Relaxed surfaces of Fe6CoSi (P4/mmm)

Miller indices refer to the conventional cell with roughly a = 4.0 Å, c = 5.6 Å. A slab's termination, or an adsorbate's site, needn't be the most stable one. Unless it was free, the lattice is the bulk crystal's, which may come from another functional.

A (114) slab (9 Co, 54 Fe and 9 Si atoms, net moment 159.9 μB), relaxed in r2SCAN:
72
Lattice="5.618 0 0 0 12.6379 0 0 0 25.6629" pbc="T T F"
Fe 1.407 12.137 7.18
Fe 4.211 12.137 7.18
Co 0 1.358 7.825
Fe 2.809 1.421 7.833
Fe 0 7.593 7.77
Si 2.809 7.718 7.848
Fe 1.337 3.287 8.313
Fe 4.28 3.287 8.313
Fe 1.384 9.613 8.28
Fe 4.234 9.613 8.28
Fe 2.809 5.232 8.918
Si 0 5.195 9.005
Fe 0 11.495 9.024
Co 2.809 11.486 8.984
Fe 1.385 7.09 9.645
Fe 4.233 7.09 9.645
Fe 1.406 0.753 9.655
Fe 4.212 0.753 9.655
Si 2.809 2.677 10.24
Co 0 8.997 10.241
Fe 2.809 8.995 10.234
Fe 0 2.675 10.29
Fe 1.421 4.586 10.908
Fe 4.197 4.586 10.908
Fe 1.405 10.866 10.895
Fe 4.213 10.866 10.895
Fe 0 6.471 11.55
Co 2.809 6.484 11.549
Si 0 0.14 11.584
Fe 2.809 0.136 11.58
Fe 1.403 8.381 12.135
Fe 4.215 8.381 12.135
Fe 1.412 2.075 12.22
Fe 4.206 2.075 12.22
Co 0 3.973 12.831
Fe 2.809 3.973 12.831
Fe 0 10.292 12.831
Si 2.809 10.292 12.831
Fe 1.412 5.87 13.443
Fe 4.206 5.87 13.443
Fe 1.403 12.202 13.528
Fe 4.215 12.202 13.528
Fe 0 1.475 14.113
Co 2.809 1.462 14.114
Si 0 7.805 14.079
Fe 2.809 7.809 14.083
Fe 1.421 3.359 14.755
Fe 4.197 3.359 14.755
Fe 1.405 9.717 14.768
Fe 4.213 9.717 14.768
Fe 0 5.27 15.373
Si 2.809 5.269 15.423
Co 0 11.586 15.422
Fe 2.809 11.588 15.429
Fe 1.385 0.855 16.018
Fe 4.233 0.855 16.018
Fe 1.406 7.193 16.008
Fe 4.212 7.193 16.008
Fe 0 9.088 16.639
Si 0 2.75 16.658
Fe 2.809 2.713 16.745
Co 2.809 9.098 16.679
Fe 1.337 4.659 17.35
Fe 4.28 4.659 17.35
Fe 1.384 10.97 17.383
Fe 4.234 10.97 17.383
Si 2.809 0.227 17.815
Fe 2.809 6.524 17.83
Co 0 6.588 17.838
Fe 0 0.352 17.893
Fe 1.407 8.446 18.483
Fe 4.211 8.446 18.483

A (213) slab (8 Co, 48 Fe and 8 Si atoms, net moment 142.1 μB), relaxed in r2SCAN with the first 26 atoms held:
64
Lattice="8.0643 0 0 1.9569 8.6645 0 0 0 24.5548" pbc="T T F"
Fe 2.114 5.897 10.298
Fe 6.187 5.888 10.337
Si 4.151 7.258 10.644
Co 8.183 7.258 10.644
Fe 2.114 8.629 10.952
Fe 6.187 8.62 10.99
Fe 2.194 1.326 11.297
Fe 6.226 1.326 11.297
Fe 4.23 2.687 11.643
Fe 8.222 2.696 11.605
Si 2.194 4.058 11.951
Co 6.226 4.058 11.951
Fe 4.23 5.419 12.297
Fe 8.222 5.428 12.258
Fe 2.194 6.79 12.604
Fe 6.226 6.79 12.604
Fe 4.23 8.151 12.95
Fe 8.222 8.16 12.912
Si 0.237 0.857 13.257
Co 4.269 0.857 13.257
Fe 2.273 2.219 13.603
Fe 6.265 2.228 13.565
Fe 4.269 3.589 13.911
Fe 8.301 3.589 13.911
Fe 6.265 4.96 14.218
Fe 2.273 4.951 14.256
Fe 8.195 0.937 7.223
Fe 2.25 2.241 7.456
Fe 6.126 2.294 7.457
Fe 8.24 3.6 7.719
Fe 4.156 3.792 7.784
Si 6.236 5.006 8.033
Co 2.132 4.98 8.129
Fe 4.154 6.318 8.281
Fe 8.218 6.358 8.329
Fe 2.169 7.672 8.726
Fe 6.145 7.725 8.7
Fe 2.136 0.39 8.989
Fe 6.264 0.375 8.976
Si 4.187 1.713 9.21
Co 8.217 1.797 9.357
Fe 2.171 3.144 9.636
Fe 6.179 3.143 9.679
Fe 8.191 4.521 9.988
Fe 4.168 4.553 10.028
Co 4.243 6.32 14.566
Si 8.282 6.3 14.578
Fe 6.257 7.675 14.837
Fe 2.218 7.696 14.898
Fe 2.29 0.397 15.196
Fe 6.29 0.425 15.306
Fe 4.256 1.818 15.641
Fe 8.353 1.813 15.651
Co 2.262 3.148 15.848
Si 6.277 3.125 15.85
Fe 8.302 4.398 16.219
Fe 4.243 4.489 16.193
Fe 2.156 5.855 16.452
Fe 6.31 5.854 16.471
Fe 4.218 7.193 16.812
Fe 8.29 7.23 16.948
Co 2.309 8.544 17.032
Si 6.249 8.504 17.058
Fe 2.316 1.289 17.371

A (111) slab (5 Co, 30 Fe and 5 Si atoms, net moment 88.8 μB), relaxed in r2SCAN with the first 16 atoms held:
40
Lattice="5.618 0 0 2.809 6.4313 0 0 0 26.1304" pbc="T T F"
Fe 2.809 3.978 10.86
Si 5.618 3.978 10.86
Fe 1.404 2.038 11.48
Fe 4.213 2.038 11.48
Fe 2.809 0.148 12.124
Co 5.618 0.148 12.124
Fe 4.213 4.691 12.768
Fe 7.022 4.691 12.768
Si 2.809 2.751 13.387
Fe 5.618 2.751 13.387
Fe 1.404 0.811 14.007
Fe 4.213 0.811 14.007
Fe 2.809 5.353 14.651
Co 5.618 5.353 14.651
Fe 4.213 3.464 15.295
Fe 7.022 3.464 15.295
Fe 2.809 2.866 7.109
Co 5.618 2.643 7.183
Fe 1.431 0.807 7.697
Fe 4.187 0.807 7.697
Fe 5.618 5.229 8.296
Si 2.809 5.265 8.282
Fe 4.209 3.319 8.927
Fe 7.027 3.319 8.927
Co 2.809 1.4 9.587
Fe 5.618 1.391 9.611
Fe 4.218 5.918 10.212
Fe 7.018 5.918 10.212
Fe 2.809 1.527 15.932
Si 5.618 1.558 15.963
Fe 4.208 6.017 16.537
Fe 7.027 6.017 16.537
Co 2.809 4.09 17.172
Fe 5.618 4.062 17.174
Fe 1.46 2.232 17.935
Fe 4.158 2.232 17.935
Fe 5.618 0.222 18.419
Si 2.809 0.203 18.456
Fe 4.18 4.654 18.992
Fe 7.055 4.654 18.992

A (212) slab (7 Co, 42 Fe and 7 Si atoms, net moment 124.3 μB), relaxed in r2SCAN with the first 24 atoms held:
56
Lattice="7.018 0 0 -2.2486 8.5934 0 0 0 24.0096" pbc="T T F"
Fe 6.03 0.66 10.112
Fe 0.181 2.802 10.098
Si 1.396 4.956 10.112
Fe 2.612 7.111 10.127
Fe 3.736 0.978 10.884
Co 4.905 3.12 10.869
Fe -0.943 5.262 10.855
Fe 0.272 7.417 10.869
Si 1.396 1.284 11.626
Fe 2.612 3.438 11.641
Fe 3.781 5.58 11.626
Fe 4.95 7.723 11.612
Fe 6.075 1.589 12.368
Fe 0.272 3.744 12.383
Fe 1.488 5.898 12.398
Co 2.657 8.041 12.383
Fe 3.781 1.908 13.14
Fe 4.95 4.05 13.125
Si -0.852 6.204 13.14
Fe 0.363 8.359 13.155
Fe 0.272 0.071 13.897
Fe 1.488 2.226 13.912
Co 2.657 4.368 13.897
Fe 3.826 6.51 13.882
Fe -0.76 8.08 7.139
Fe 2.598 1.771 7.188
Si 3.777 3.883 7.176
Fe 4.939 6.011 7.167
Fe 1.378 4.004 7.793
Fe 3.847 8.364 7.818
Co 0.238 1.889 7.92
Fe 2.58 6.178 7.873
Fe 4.866 2.12 8.504
Fe -0.995 4.274 8.521
Si 1.44 8.541 8.54
Fe 0.208 6.402 8.565
Fe 1.361 0.352 9.317
Fe 2.542 2.545 9.405
Fe 3.756 4.683 9.413
Co 4.939 6.816 9.36
Fe 4.928 0.35 14.633
Si 6.134 2.479 14.621
Fe 0.33 4.643 14.638
Fe 1.497 6.815 14.643
Fe 5.042 5.016 15.409
Co 2.644 0.711 15.455
Fe 3.803 2.868 15.468
Fe -0.798 7.214 15.525
Fe 1.4 3.09 16.137
Fe 0.335 0.935 16.187
Fe 2.67 5.256 16.176
Si 3.861 7.428 16.172
Co 0.355 5.498 16.734
Fe 5.016 1.183 16.824
Fe 6.109 3.387 16.943
Fe 1.47 7.613 16.868

A (211) slab (6 Co, 36 Fe and 6 Si atoms, net moment 107.3 μB), relaxed in r2SCAN with the first 18 atoms held:
48
Lattice="7.018 0 0 -2.5208 7.6602 0 0 0 24.3297" pbc="T T F"
Fe 1.26 0.29 10.467
Fe 0 4.12 10.467
Fe 4.678 3.434 10.883
Fe 3.464 7.237 10.899
Co 2.385 2.72 11.316
Si 1.124 6.55 11.316
Fe 0.091 2.006 11.749
Fe -1.216 5.864 11.732
Fe 4.769 1.32 12.165
Fe 3.509 5.15 12.165
Fe 2.429 0.634 12.581
Fe 1.216 4.437 12.598
Si -1.124 3.75 13.014
Co -2.385 7.58 13.014
Fe 3.554 3.064 13.43
Fe 2.34 6.867 13.447
Fe 1.26 2.35 13.863
Fe 0 6.18 13.863
Fe -1.07 5.825 7.169
Fe 3.605 5.223 7.518
Fe 4.758 1.392 7.554
Co 2.454 0.629 8.012
Si 1.174 4.565 8.009
Fe -1.159 3.71 8.302
Fe -2.427 7.612 8.264
Fe 3.498 3.09 8.725
Fe 2.255 6.922 8.766
Fe 1.209 2.358 9.093
Fe -0.077 6.244 9.211
Co 4.646 5.515 9.609
Si 5.934 1.681 9.693
Fe 3.567 1.017 10.026
Fe 2.357 4.803 10.069
Fe 5.968 1.635 14.318
Fe 4.676 5.504 14.26
Si 3.615 0.925 14.648
Co 2.379 4.771 14.713
Fe 1.289 0.278 15.115
Fe 0.146 4.075 15.264
Fe 4.773 3.398 15.555
Fe 3.508 7.192 15.626
Fe 2.436 2.697 16.035
Fe 1.204 6.435 16.047
Co 0.105 1.935 16.337
Si -1.201 5.856 16.341
Fe 4.724 1.268 16.818
Fe 3.42 5.05 16.766
Fe 2.39 0.497 17.145

A (210) slab (6 Co, 36 Fe and 6 Si atoms, net moment 107.2 μB), relaxed in r2SCAN with the first 16 atoms held:
48
Lattice="5.7854 0 0 0 8.8828 0 0 0 23.911" pbc="T T F"
Fe 1.475 0 10.623
Fe 4.311 0 10.623
Si 0 4.441 10.623
Fe 2.893 4.441 10.623
Fe 1.475 2.665 11.511
Fe 4.311 2.665 11.511
Fe 0 7.106 11.511
Co 2.893 7.106 11.511
Si 0 0.888 12.4
Fe 2.893 0.888 12.4
Fe 1.475 5.33 12.4
Fe 4.311 5.33 12.4
Fe 0 3.553 13.288
Co 2.893 3.553 13.288
Fe 1.475 7.994 13.288
Fe 4.311 7.994 13.288
Fe 2.893 2.731 7.107
Fe 1.509 7.128 7.132
Fe 4.276 7.128 7.132
Si 0 2.687 7.222
Fe 1.483 0.894 7.877
Fe 4.303 0.894 7.877
Fe 0 5.314 7.923
Co 2.893 5.394 7.998
Fe 1.49 3.572 8.832
Fe 4.295 3.572 8.832
Fe 2.893 8.033 8.843
Si 0 8.057 8.861
Fe 0 1.763 9.722
Co 2.893 1.77 9.718
Fe 1.455 6.228 9.717
Fe 4.331 6.228 9.717
Fe 1.484 1.799 14.201
Fe 4.302 1.799 14.201
Si 0 6.229 14.165
Fe 2.893 6.234 14.166
Fe 0 0.002 15.032
Fe 1.467 4.445 15.106
Fe 4.319 4.445 15.106
Co 2.893 8.86 15.062
Si 0 2.647 15.998
Fe 2.893 2.657 16.037
Fe 1.47 7.119 16.028
Fe 4.315 7.119 16.028
Co 2.893 5.347 16.733
Fe 1.493 0.745 16.78
Fe 4.293 0.745 16.78
Fe 0 5.197 16.802

A (311) slab (9 Co, 54 Fe and 9 Si atoms, net moment 159.7 μB), relaxed in r2SCAN with the first 26 atoms held:
72
Lattice="7.018 0 0 -0.2721 10.5972 0 0 0 25.1885" pbc="T T F"
Fe 1.216 1.46 10.753
Fe 4.589 6.758 10.753
Si 5.894 0.716 11.054
Fe 2.249 6.014 11.054
Fe -0.091 5.27 11.355
Fe 3.282 10.569 11.355
Co 4.633 4.496 11.668
Fe 0.988 9.795 11.668
Fe 2.34 3.722 11.98
Fe 5.713 9.021 11.98
Fe 0 2.978 12.281
Si 3.373 8.277 12.281
Fe 4.678 2.234 12.582
Fe 1.033 7.533 12.582
Co 2.385 1.46 12.895
Fe 5.758 6.759 12.895
Fe 0.091 0.686 13.208
Fe 3.464 5.985 13.208
Si 1.124 5.241 13.509
Fe 4.497 10.539 13.509
Fe 5.802 4.497 13.81
Fe 2.157 9.795 13.81
Fe 3.509 3.723 14.123
Co -0.136 9.021 14.123
Fe 1.216 2.949 14.436
Fe 4.589 8.248 14.436
Fe 1.415 0.027 7.152
Fe 2.355 4.57 7.472
Si 5.761 9.814 7.506
Fe 0.022 3.75 7.661
Fe 3.366 9.177 7.707
Fe 1.006 8.304 7.981
Co 4.656 3.05 8.06
Fe 2.337 2.232 8.239
Fe 5.67 7.535 8.287
Fe 0.002 1.451 8.6
Si 3.327 6.798 8.56
Fe 4.631 0.769 8.789
Fe 1.005 6.001 8.869
Fe 5.735 5.263 9.138
Co 2.134 10.57 9.223
Fe 3.468 4.508 9.507
Fe -0.154 9.773 9.575
Fe 4.503 9.066 9.844
Si 1.155 3.759 9.883
Fe 5.816 3.004 10.108
Fe 2.16 8.289 10.111
Fe 3.512 2.225 10.43
Co -0.146 7.517 10.422
Fe 2.246 7.523 14.742
Si 5.884 2.229 14.751
Fe 3.564 1.466 15.042
Fe -0.108 6.767 15.021
Fe 1.271 0.679 15.358
Co 4.606 5.994 15.36
Fe 2.32 5.206 15.622
Fe 5.708 10.501 15.654
Si 3.362 9.76 15.892
Fe 0.021 4.502 15.954
Fe 4.706 3.765 16.377
Fe 1.064 9.023 16.37
Co 2.44 2.935 16.567
Fe 5.77 8.233 16.625
Fe 0.133 2.208 16.94
Fe 3.407 7.516 16.947
Fe 4.753 1.363 17.111
Si 1.057 6.683 17.104
Fe 2.399 0.666 17.491
Fe 5.613 5.919 17.461
Fe 3.159 5.236 17.74
Co -0.217 10.548 17.675
Fe 4.497 9.708 18.053

A (213) slab (8 Co, 48 Fe and 8 Si atoms, net moment 141.5 μB), relaxed in r2SCAN with the first 24 atoms held:
64
Lattice="8.0643 0 0 1.9569 8.6645 0 0 0 24.2855" pbc="T T F"
Co 2.075 4.995 10.337
Si 6.107 4.995 10.337
Fe 4.071 6.366 10.644
Fe 8.144 6.357 10.682
Fe 2.075 7.727 10.99
Fe 6.107 7.727 10.99
Fe 2.114 0.433 11.297
Fe 6.187 0.424 11.336
Si 4.151 1.795 11.643
Co 8.183 1.795 11.643
Fe 2.114 3.165 11.951
Fe 6.187 3.156 11.989
Fe 4.151 4.527 12.297
Fe 8.183 4.527 12.297
Fe 2.114 5.897 12.604
Fe 6.187 5.888 12.642
Si 4.151 7.258 12.95
Co 8.183 7.258 12.95
Fe 2.114 8.629 13.257
Fe 6.187 8.62 13.296
Fe 2.194 1.326 13.603
Fe 6.226 1.326 13.603
Fe 4.23 2.687 13.949
Fe 8.222 2.696 13.911
Fe 0.017 0.053 7.198
Fe 6.147 8.614 7.217
Fe 2.146 1.389 7.457
Fe 6.096 1.484 7.457
Si 8.161 2.726 7.712
Co 4.095 2.735 7.835
Fe 2.095 4.083 8.044
Fe 6.106 4.065 7.993
Fe 4.113 5.448 8.326
Fe 8.092 5.464 8.383
Fe 2.107 6.783 8.748
Fe 6.054 6.79 8.764
Si 8.103 8.105 8.875
Co 4.072 8.169 8.985
Fe 4.132 0.877 9.339
Fe 8.141 0.878 9.375
Fe 2.097 2.259 9.698
Fe 6.132 2.292 9.716
Fe 8.158 3.637 10.015
Fe 4.084 3.658 9.991
Si 2.182 4.042 14.256
Co 6.206 4.052 14.268
Fe 8.207 5.414 14.54
Fe 4.207 5.419 14.592
Fe 2.16 6.78 14.866
Fe 6.209 6.798 14.899
Fe 4.178 8.21 15.377
Fe 8.201 8.201 15.359
Co 4.228 0.871 15.537
Si 8.246 0.92 15.539
Fe 2.231 2.165 15.92
Fe 6.191 2.232 15.895
Fe 4.152 3.573 16.18
Fe 8.282 3.612 16.173
Fe 6.18 4.945 16.526
Fe 2.21 5 16.559
Co 4.206 6.294 16.747
Si 8.212 6.215 16.838
Fe 2.193 7.608 17.055
Fe 6.184 7.651 17.075
